Relaxed crystal structures

ZrRhBi (F-43m), relaxed in r2SCAN:
{"group": "F-43m", "cell": {"a": 6.406}, "sites": [["Zr", "4a", 0, 0, 0], ["Rh", "4c", 0.25, 0.25, 0.25], ["Bi", "4b", 0.5, 0.5, 0.5]]}

ZrAuGa (F-43m), relaxed in r2SCAN:
{"group": "F-43m", "cell": {"a": 6.264}, "sites": [["Zr", "4a", 0, 0, 0], ["Au", "4c", 0.25, 0.25, 0.25], ["Ga", "4b", 0.5, 0.5, 0.5]]}
